Relaxed structures from a DFT study of interstitial Mg at the threading edge (a-type) dislocation in GaN (P63mc)

They can include metastable forms and reference structures, such as a clean host or a free molecule. Learned potentials proposed many of the starting structures, and made any amorphous part.

The host after the guest has left (340 Ga and 340 N atoms, net moment 2 μB), relaxed in r2SCAN:
680
Lattice="27.1054 0 -0.0001 1.511 27.6512 -0.0001 0 0 10.3674" pbc="T T T"
Ga 4.126 4.729 0.003
Ga 7.862 4.745 0.004
Ga 17.976 9.803 -0.001
Ga 21.073 9.773 -0.001
Ga 14.91 9.931 -0.001
Ga 24.162 9.85 0
Ga 27.195 10.039 0.001
Ga 11.894 10.12 0
Ga 19.52 12.549 0
Ga 22.576 12.573 0
Ga 16.488 12.676 -0.001
Ga 25.594 12.754 -0.001
Ga 7.517 13.287 -0.001
Ga 18.023 15.399 -0.001
Ga 24.045 15.45 -0.001
Ga 9.043 16.01 0
Ga 5.973 16.052 -0.001
Ga 19.557 18.063 0.003
Ga 22.499 18.093 0.001
Ga 10.599 18.745 -0.001
Ga 7.506 18.815 -0.001
Ga 21.017 20.719 0.319
N 5.21 7.794 1.946
N 6.782 7.804 1.947
N 17.978 9.815 1.944
N 21.077 9.782 1.944
N 14.906 9.948 1.946
N 24.169 9.861 1.943
N 11.876 10.136 1.945
N 27.211 10.053 1.943
N 3.036 10.372 1.925
N 8.942 10.414 1.926
N 5.988 10.648 1.904
N 19.525 12.565 1.936
N 22.572 12.588 1.935
N 16.502 12.7 1.941
N 25.581 12.776 1.939
N 13.506 12.903 1.943
N 1.438 13.059 1.936
N 10.532 13.127 1.937
N 4.439 13.289 1.929
N 7.527 13.309 1.93
N 21.036 15.299 1.916
N 18.043 15.431 1.934
N 24.022 15.479 1.933
N 15.073 15.668 1.942
N 26.981 15.771 1.939
N 12.081 15.87 1.94
N 2.891 15.983 1.937
N 9.055 16.025 1.938
N 5.972 16.064 1.938
N 19.582 18.1 1.921
N 22.472 18.125 1.919
N 16.669 18.421 1.939
N 25.384 18.484 1.938
N 13.662 18.613 1.941
N 1.305 18.691 1.939
N 4.394 18.8 1.942
N 7.509 18.82 1.943
N 10.61 18.755 1.943
N 15.415 21.304 1.95
N 26.653 21.351 1.949
N 2.72 21.494 1.949
N 9.099 21.545 1.95
N 12.271 21.455 1.95
N 5.911 21.56 1.949
N 19.522 1.516 1.959
N 16.186 1.582 1.965
N 22.865 1.571 1.965
N 26.261 1.736 1.961
N 12.809 1.752 1.962
N 2.567 1.924 1.964
N 9.416 1.935 1.965
N 5.995 2.101 1.972
N 17.883 4.271 1.958
N 21.164 4.259 1.957
N 24.474 4.338 1.959
N 14.586 4.37 1.96
N 0.734 4.503 1.962
N 11.24 4.538 1.963
N 4.17 4.715 1.973
N 7.816 4.732 1.974
N 19.525 7.007 1.952
N 22.732 7.031 1.952
N 16.324 7.07 1.953
N 25.956 7.147 1.953
N 13.119 7.209 1.955
N 2.097 7.363 1.953
N 9.887 7.41 1.954
N 18.482 21.133 1.956
N 23.566 21.161 1.955
N 17.463 23.882 1.97
N 24.609 23.902 1.968
N 14.093 24.075 1.959
N 28 24.098 1.958
N 4.22 24.24 1.956
N 10.786 24.225 1.957
N 7.507 24.284 1.956
N 19.34 26.437 1.97
N 22.726 26.438 1.97
N 15.918 26.641 1.961
N 26.166 26.645 1.96
N 2.462 26.831 1.959
N 12.536 26.828 1.96
N 5.838 26.985 1.962
N 9.173 26.984 1.963
N 21.03 23.548 2.321
Ga 19.779 19.904 2.504
Ga 22.271 19.93 2.503
Ga 17.853 0.643 2.585
Ga 21.192 0.643 2.585
Ga 14.469 0.823 2.59
Ga 24.59 0.824 2.59
Ga 0.892 1.01 2.591
Ga 11.081 1.01 2.591
Ga 4.31 1.182 2.59
Ga 7.679 1.182 2.59
Ga 16.221 3.424 2.591
Ga 19.521 3.357 2.588
Ga 22.829 3.411 2.59
Ga 12.884 3.585 2.591
Ga 26.183 3.566 2.591
Ga 2.48 3.754 2.597
Ga 9.502 3.769 2.597
Ga 5.995 3.97 2.6
Ga 17.911 6.109 2.59
Ga 21.134 6.095 2.59
Ga 14.689 6.208 2.59
Ga 24.37 6.172 2.59
Ga 0.524 6.331 2.591
Ga 11.453 6.372 2.591
Ga 3.808 6.523 2.597
Ga 8.185 6.543 2.598
Ga 19.52 8.841 2.592
Ga 16.404 8.908 2.593
Ga 22.647 8.864 2.593
Ga 13.326 9.049 2.595
Ga 25.753 8.979 2.595
Ga 1.697 9.185 2.599
Ga 10.293 9.24 2.598
Ga 4.609 9.557 2.594
Ga 7.381 9.574 2.594
Ga 17.979 11.643 2.592
Ga 21.056 11.607 2.592
Ga 24.129 11.689 2.592
Ga 14.944 11.789 2.593
Ga 27.151 11.894 2.592
Ga 11.944 11.987 2.592
Ga 3.008 12.195 2.593
Ga 8.973 12.238 2.593
Ga 5.989 12.408 2.594
Ga 19.509 14.376 2.589
Ga 22.575 14.399 2.588
Ga 16.491 14.531 2.591
Ga 25.587 14.606 2.59
Ga 13.513 14.751 2.59
Ga 1.446 14.891 2.591
Ga 10.524 14.961 2.591
Ga 4.451 15.095 2.593
Ga 7.507 15.116 2.593
Ga 21.036 17.074 2.591
Ga 18.032 17.244 2.591
Ga 24.034 17.293 2.59
Ga 15.1 17.517 2.588
Ga 26.963 17.61 2.589
Ga 12.096 17.71 2.589
Ga 2.878 17.809 2.591
Ga 5.958 17.887 2.591
Ga 9.045 17.851 2.591
Ga 16.881 20.257 2.609
Ga 25.178 20.315 2.608
Ga 1.172 20.522 2.59
Ga 13.8 20.452 2.589
Ga 4.332 20.631 2.589
Ga 10.664 20.588 2.589
Ga 7.503 20.652 2.589
Ga 19.162 22.936 2.567
Ga 22.903 22.958 2.565
Ga 15.726 23.134 2.579
Ga 26.354 23.176 2.579
Ga 2.589 23.325 2.586
Ga 12.406 23.29 2.586
Ga 5.873 23.395 2.587
Ga 9.134 23.381 2.587
Ga 21.031 25.467 2.571
Ga 17.588 25.712 2.584
Ga 24.485 25.728 2.584
Ga 14.19 25.906 2.588
Ga 27.902 25.926 2.587
Ga 4.177 26.077 2.587
Ga 7.506 26.124 2.587
Ga 10.827 26.065 2.588
N 20.231 19.887 4.437
N 21.824 19.902 4.436
N 17.914 6.121 4.544
N 21.129 6.11 4.544
N 14.71 6.214 4.543
N 24.35 6.184 4.543
N 0.451 6.329 4.54
N 11.529 6.364 4.541
N 3.574 6.498 4.526
N 8.423 6.516 4.526
N 19.517 8.841 4.537
N 16.405 8.902 4.537
N 22.643 8.863 4.536
N 13.34 9.037 4.536
N 25.741 8.971 4.535
N 1.664 9.168 4.533
N 10.328 9.218 4.534
N 4.543 9.54 4.505
N 7.449 9.557 4.505
N 17.971 11.632 4.532
N 21.056 11.599 4.531
N 24.138 11.678 4.531
N 14.938 11.776 4.534
N 27.157 11.88 4.533
N 11.939 11.967 4.535
N 3.006 12.187 4.523
N 8.976 12.228 4.524
N 5.989 12.371 4.512
N 19.503 14.358 4.521
N 22.584 14.381 4.521
N 16.492 14.524 4.53
N 25.589 14.599 4.529
N 13.508 14.733 4.534
N 1.451 14.88 4.529
N 10.517 14.947 4.531
N 4.456 15.076 4.526
N 7.499 15.097 4.527
N 21.038 17.034 4.507
N 18.078 17.253 4.52
N 23.992 17.302 4.519
N 15.127 17.503 4.533
N 26.939 17.601 4.531
N 12.103 17.696 4.535
N 2.87 17.797 4.533
N 9.042 17.838 4.534
N 5.953 17.877 4.533
N 13.862 20.44 4.545
N 28.218 20.513 4.543
N 4.313 20.628 4.542
N 7.501 20.649 4.541
N 10.681 20.582 4.543
N 15.733 23.13 4.546
N 26.348 23.176 4.545
N 2.584 23.334 4.547
N 12.41 23.295 4.548
N 5.871 23.404 4.546
N 9.135 23.389 4.547
N 17.841 0.694 4.554
N 21.203 0.696 4.554
N 14.462 0.854 4.554
N 24.596 0.86 4.553
N 0.896 1.043 4.554
N 11.077 1.038 4.555
N 4.316 1.218 4.559
N 7.672 1.216 4.56
N 19.52 3.387 4.551
N 22.832 3.442 4.551
N 16.216 3.451 4.551
N 12.886 3.606 4.552
N 26.181 3.592 4.551
N 2.474 3.777 4.56
N 9.509 3.788 4.56
N 5.995 4.037 4.575
N 17.076 20.235 4.555
N 24.989 20.295 4.554
N 19.129 22.932 4.572
N 22.939 22.959 4.57
N 21.033 25.601 4.584
N 17.582 25.744 4.553
N 24.491 25.764 4.551
N 14.188 25.927 4.552
N 27.904 25.952 4.551
N 4.181 26.102 4.552
N 7.505 26.143 4.551
N 10.822 26.086 4.553
Ga 4.872 7.73 5.103
Ga 7.123 7.746 5.104
Ga 21.033 23.699 5.138
Ga 19.521 1.533 5.182
Ga 16.192 1.601 5.181
Ga 22.858 1.594 5.181
Ga 12.82 1.768 5.181
Ga 26.249 1.757 5.181
Ga 2.557 1.941 5.181
Ga 9.425 1.95 5.181
Ga 5.995 2.125 5.18
Ga 17.885 4.279 5.179
Ga 21.16 4.268 5.179
Ga 24.462 4.35 5.179
Ga 14.597 4.378 5.179
Ga 0.708 4.509 5.178
Ga 11.266 4.541 5.177
Ga 4.123 4.73 5.186
Ga 7.865 4.746 5.186
Ga 19.523 7.006 5.18
Ga 22.717 7.03 5.18
Ga 16.338 7.067 5.179
Ga 25.907 7.145 5.179
Ga 13.17 7.203 5.178
Ga 1.944 7.351 5.182
Ga 10.044 7.396 5.182
Ga 17.975 9.803 5.183
Ga 21.073 9.771 5.183
Ga 14.913 9.936 5.182
Ga 24.162 9.85 5.184
Ga 27.191 10.044 5.184
Ga 11.897 10.123 5.184
Ga 3.009 10.376 5.181
Ga 8.973 10.415 5.181
Ga 5.99 10.584 5.171
Ga 19.518 12.546 5.184
Ga 22.578 12.57 5.184
Ga 16.495 12.688 5.182
Ga 25.587 12.766 5.182
Ga 13.499 12.886 5.182
Ga 1.445 13.054 5.182
Ga 10.527 13.118 5.183
Ga 4.451 13.267 5.183
Ga 7.516 13.286 5.183
Ga 21.037 15.266 5.188
Ga 18.048 15.423 5.18
Ga 24.02 15.472 5.179
Ga 15.067 15.654 5.182
Ga 26.989 15.763 5.182
Ga 12.074 15.856 5.183
Ga 2.9 15.971 5.183
Ga 9.045 16.011 5.184
Ga 5.971 16.054 5.183
Ga 19.637 18.119 5.163
Ga 22.422 18.142 5.164
Ga 16.702 18.41 5.186
Ga 25.355 18.477 5.187
Ga 13.68 18.601 5.184
Ga 1.289 18.683 5.184
Ga 10.613 18.745 5.184
Ga 4.387 18.796 5.183
Ga 7.506 18.815 5.183
Ga 18.784 21.142 5.173
Ga 23.275 21.171 5.173
Ga 15.521 21.303 5.173
Ga 26.552 21.354 5.174
Ga 2.683 21.498 5.179
Ga 9.107 21.548 5.181
Ga 12.308 21.454 5.179
Ga 5.901 21.564 5.18
Ga 17.49 23.9 5.184
Ga 24.584 23.925 5.182
Ga 14.115 24.086 5.179
Ga 27.977 24.114 5.178
Ga 10.793 24.237 5.179
Ga 4.212 24.255 5.179
Ga 7.506 24.295 5.18
Ga 19.345 26.481 5.186
Ga 22.722 26.485 5.186
Ga 15.934 26.661 5.182
Ga 26.149 26.669 5.181
Ga 12.545 26.846 5.181
Ga 2.452 26.853 5.18
Ga 5.838 27.004 5.18
Ga 9.172 27.001 5.18
N 19.522 1.512 7.148
N 16.187 1.582 7.146
N 22.865 1.572 7.145
N 26.261 1.736 7.144
N 12.809 1.751 7.145
N 2.567 1.924 7.147
N 9.415 1.935 7.148
N 17.883 4.271 7.142
N 21.164 4.258 7.141
N 24.474 4.338 7.142
N 14.586 4.37 7.143
N 0.734 4.502 7.146
N 11.24 4.538 7.146
N 19.525 7.007 7.135
N 22.732 7.031 7.136
N 16.325 7.07 7.137
N 25.956 7.147 7.137
N 13.119 7.209 7.138
N 2.097 7.362 7.138
N 9.887 7.41 7.139
N 5.212 7.795 7.138
N 6.78 7.805 7.138
N 17.978 9.815 7.128
N 21.077 9.782 7.127
N 14.907 9.949 7.129
N 24.168 9.861 7.127
N 11.876 10.137 7.128
N 27.211 10.054 7.126
N 3.036 10.373 7.109
N 8.942 10.414 7.11
N 5.988 10.649 7.087
N 19.525 12.565 7.12
N 22.572 12.588 7.12
N 16.503 12.702 7.123
N 25.579 12.778 7.121
N 13.506 12.904 7.126
N 1.437 13.061 7.119
N 10.532 13.128 7.121
N 4.438 13.29 7.113
N 7.527 13.31 7.113
N 21.036 15.299 7.111
N 18.048 15.433 7.112
N 24.017 15.482 7.111
N 15.075 15.671 7.124
N 26.979 15.774 7.121
N 12.082 15.871 7.124
N 2.89 15.985 7.121
N 9.056 16.026 7.122
N 5.971 16.064 7.121
N 19.588 18.126 7.086
N 22.465 18.151 7.087
N 16.675 18.419 7.12
N 25.378 18.483 7.119
N 13.667 18.613 7.125
N 1.3 18.691 7.123
N 4.392 18.8 7.125
N 7.509 18.82 7.126
N 10.612 18.755 7.125
N 18.601 21.105 7.091
N 23.452 21.134 7.091
N 15.442 21.308 7.115
N 26.628 21.355 7.114
N 2.711 21.493 7.126
N 9.101 21.545 7.13
N 12.281 21.455 7.127
N 5.909 21.559 7.13
N 17.454 23.878 7.138
N 24.62 23.899 7.134
N 14.095 24.072 7.137
N 27.998 24.095 7.135
N 4.219 24.239 7.137
N 10.787 24.224 7.138
N 7.507 24.283 7.138
N 19.322 26.442 7.146
N 22.745 26.444 7.145
N 15.915 26.64 7.145
N 26.169 26.644 7.144
N 2.463 26.83 7.142
N 12.536 26.827 7.143
N 5.838 26.984 7.145
N 9.173 26.983 7.146
N 5.995 2.101 7.156
N 4.17 4.715 7.156
N 7.816 4.732 7.157
N 21.031 23.598 7.167
Ga 17.848 0.641 7.785
Ga 21.196 0.641 7.785
Ga 14.469 0.823 7.774
Ga 24.59 0.824 7.773
Ga 0.893 1.011 7.774
Ga 11.081 1.01 7.774
Ga 4.31 1.182 7.772
Ga 7.679 1.182 7.772
Ga 16.22 3.424 7.774
Ga 19.521 3.356 7.775
Ga 22.829 3.411 7.774
Ga 12.884 3.585 7.774
Ga 26.184 3.566 7.775
Ga 2.481 3.755 7.779
Ga 9.501 3.77 7.779
Ga 5.995 3.97 7.78
Ga 17.911 6.109 7.774
Ga 21.133 6.095 7.774
Ga 14.689 6.208 7.774
Ga 24.371 6.172 7.774
Ga 0.525 6.331 7.773
Ga 11.453 6.372 7.773
Ga 3.814 6.527 7.776
Ga 8.178 6.547 7.776
Ga 19.52 8.841 7.776
Ga 16.404 8.908 7.777
Ga 22.647 8.864 7.776
Ga 13.326 9.049 7.777
Ga 25.754 8.979 7.778
Ga 1.697 9.185 7.78
Ga 10.293 9.24 7.78
Ga 4.61 9.554 7.77
Ga 7.38 9.571 7.77
Ga 17.979 11.644 7.776
Ga 21.056 11.607 7.776
Ga 24.129 11.69 7.776
Ga 14.945 11.79 7.775
Ga 27.15 11.894 7.774
Ga 11.944 11.987 7.775
Ga 3.008 12.196 7.775
Ga 8.973 12.238 7.775
Ga 5.989 12.409 7.775
Ga 19.507 14.375 7.776
Ga 22.577 14.399 7.775
Ga 16.493 14.533 7.772
Ga 25.585 14.608 7.771
Ga 13.515 14.752 7.773
Ga 1.445 14.892 7.773
Ga 10.525 14.962 7.774
Ga 4.45 15.096 7.776
Ga 7.507 15.117 7.776
Ga 21.035 17.084 7.76
Ga 18.039 17.245 7.767
Ga 24.027 17.294 7.767
Ga 15.102 17.516 7.774
Ga 26.961 17.61 7.775
Ga 12.097 17.711 7.773
Ga 2.876 17.81 7.774
Ga 5.957 17.888 7.774
Ga 9.046 17.852 7.774
Ga 19.785 19.874 7.839
Ga 22.268 19.902 7.837
Ga 16.902 20.257 7.751
Ga 25.157 20.316 7.753
Ga 1.162 20.523 7.764
Ga 13.81 20.454 7.763
Ga 4.329 20.631 7.768
Ga 10.668 20.589 7.768
Ga 7.503 20.652 7.77
Ga 19.099 22.909 7.833
Ga 22.969 22.935 7.832
Ga 15.719 23.134 7.777
Ga 26.361 23.176 7.776
Ga 2.59 23.324 7.767
Ga 12.405 23.289 7.767
Ga 5.873 23.394 7.769
Ga 9.134 23.381 7.769
Ga 21.032 25.501 7.801
Ga 17.582 25.709 7.773
Ga 24.492 25.726 7.772
Ga 14.188 25.905 7.77
Ga 27.905 25.925 7.77
Ga 4.178 26.077 7.77
Ga 7.506 26.124 7.77
Ga 10.827 26.064 7.77
N 17.819 0.716 9.746
N 21.226 0.719 9.746
N 14.454 0.862 9.737
N 24.605 0.87 9.736
N 11.072 1.046 9.738
N 0.901 1.051 9.737
N 4.318 1.222 9.743
N 7.67 1.22 9.743
N 19.521 3.389 9.735
N 16.211 3.46 9.735
N 22.837 3.451 9.734
N 12.883 3.61 9.735
N 26.184 3.597 9.735
N 2.477 3.782 9.743
N 9.505 3.793 9.743
N 17.914 6.122 9.728
N 21.129 6.111 9.727
N 14.707 6.217 9.727
N 24.352 6.187 9.726
N 0.455 6.33 9.723
N 11.524 6.365 9.724
N 3.59 6.5 9.71
N 8.407 6.518 9.711
N 19.518 8.841 9.721
N 16.405 8.902 9.72
N 22.643 8.864 9.72
N 13.337 9.034 9.719
N 25.742 8.972 9.718
N 1.669 9.165 9.716
N 10.324 9.216 9.717
N 4.549 9.542 9.686
N 7.444 9.56 9.687
N 17.972 11.632 9.716
N 21.056 11.6 9.715
N 24.136 11.678 9.715
N 14.932 11.767 9.717
N 27.163 11.872 9.715
N 11.933 11.962 9.718
N 3.012 12.181 9.706
N 8.974 12.225 9.707
N 5.991 12.373 9.694
N 19.503 14.366 9.708
N 22.585 14.389 9.707
N 16.473 14.503 9.711
N 25.607 14.579 9.709
N 13.493 14.719 9.716
N 1.466 14.866 9.711
N 10.51 14.942 9.714
N 4.462 15.072 9.709
N 7.499 15.094 9.71
N 21.037 17.085 9.684
N 18.016 17.208 9.696
N 24.052 17.259 9.696
N 15.073 17.47 9.716
N 26.991 17.568 9.714
N 12.078 17.686 9.717
N 2.893 17.788 9.715
N 9.035 17.835 9.717
N 5.959 17.873 9.716
N 19.618 19.867 9.742
N 22.436 19.902 9.741
N 16.762 20.185 9.694
N 25.297 20.249 9.695
N 13.753 20.433 9.717
N 1.216 20.507 9.716
N 4.345 20.626 9.721
N 7.5 20.648 9.722
N 10.646 20.58 9.721
N 18.819 22.79 9.705
N 23.253 22.835 9.701
N 15.645 23.138 9.74
N 26.438 23.186 9.738
N 2.616 23.34 9.73
N 12.378 23.301 9.731
N 5.879 23.407 9.729
N 9.126 23.392 9.73
N 17.565 25.752 9.739
N 21.035 25.84 9.673
N 24.512 25.778 9.737
N 14.173 25.94 9.735
N 27.92 25.966 9.734
N 4.188 26.11 9.735
N 7.505 26.148 9.735
N 10.816 26.093 9.736
N 5.995 4.041 9.757
Ga 4.856 7.75 10.304
Ga 7.14 7.766 10.305
Ga 19.522 1.526 10.356
Ga 16.183 1.61 10.365
Ga 22.867 1.603 10.365
Ga 12.816 1.772 10.364
Ga 26.253 1.762 10.364
Ga 2.56 1.946 10.365
Ga 9.423 1.954 10.365
Ga 5.995 2.128 10.364
Ga 17.885 4.279 10.362
Ga 21.161 4.268 10.362
Ga 14.594 4.381 10.362
Ga 24.465 4.354 10.362
Ga 0.71 4.51 10.362
Ga 11.264 4.541 10.361
Ga 19.523 7.006 10.363
Ga 22.717 7.031 10.363
Ga 16.337 7.066 10.363
Ga 25.909 7.146 10.362
Ga 13.167 7.203 10.362
Ga 1.946 7.35 10.365
Ga 10.042 7.396 10.365
Ga 3.01 10.375 10.366
Ga 8.973 10.416 10.365
Ga 5.991 10.592 10.357
Ga 13.493 12.878 10.366
Ga 1.45 13.045 10.366
Ga 10.525 13.115 10.366
Ga 4.453 13.266 10.366
Ga 21.037 15.29 10.36
Ga 15.05 15.636 10.365
Ga 27.007 15.744 10.366
Ga 12.065 15.85 10.366
Ga 2.908 15.966 10.366
Ga 16.634 18.38 10.364
Ga 25.421 18.449 10.364
Ga 13.646 18.596 10.364
Ga 1.32 18.679 10.365
Ga 4.399 18.795 10.366
Ga 18.306 21.121 10.356
Ga 23.74 21.164 10.357
Ga 15.359 21.313 10.36
Ga 26.708 21.366 10.36
Ga 2.738 21.505 10.364
Ga 12.25 21.462 10.364
Ga 5.914 21.568 10.365
Ga 9.092 21.551 10.365
Ga 17.436 23.906 10.363
Ga 24.643 23.935 10.361
Ga 14.073 24.103 10.365
Ga 28.02 24.132 10.364
Ga 10.777 24.246 10.364
Ga 4.227 24.264 10.363
Ga 7.506 24.301 10.364
Ga 19.354 26.471 10.362
Ga 22.715 26.475 10.362
Ga 15.926 26.668 10.364
Ga 26.158 26.679 10.363
Ga 2.46 26.863 10.364
Ga 12.538 26.855 10.364
Ga 5.841 27.009 10.363
Ga 9.17 27.006 10.364
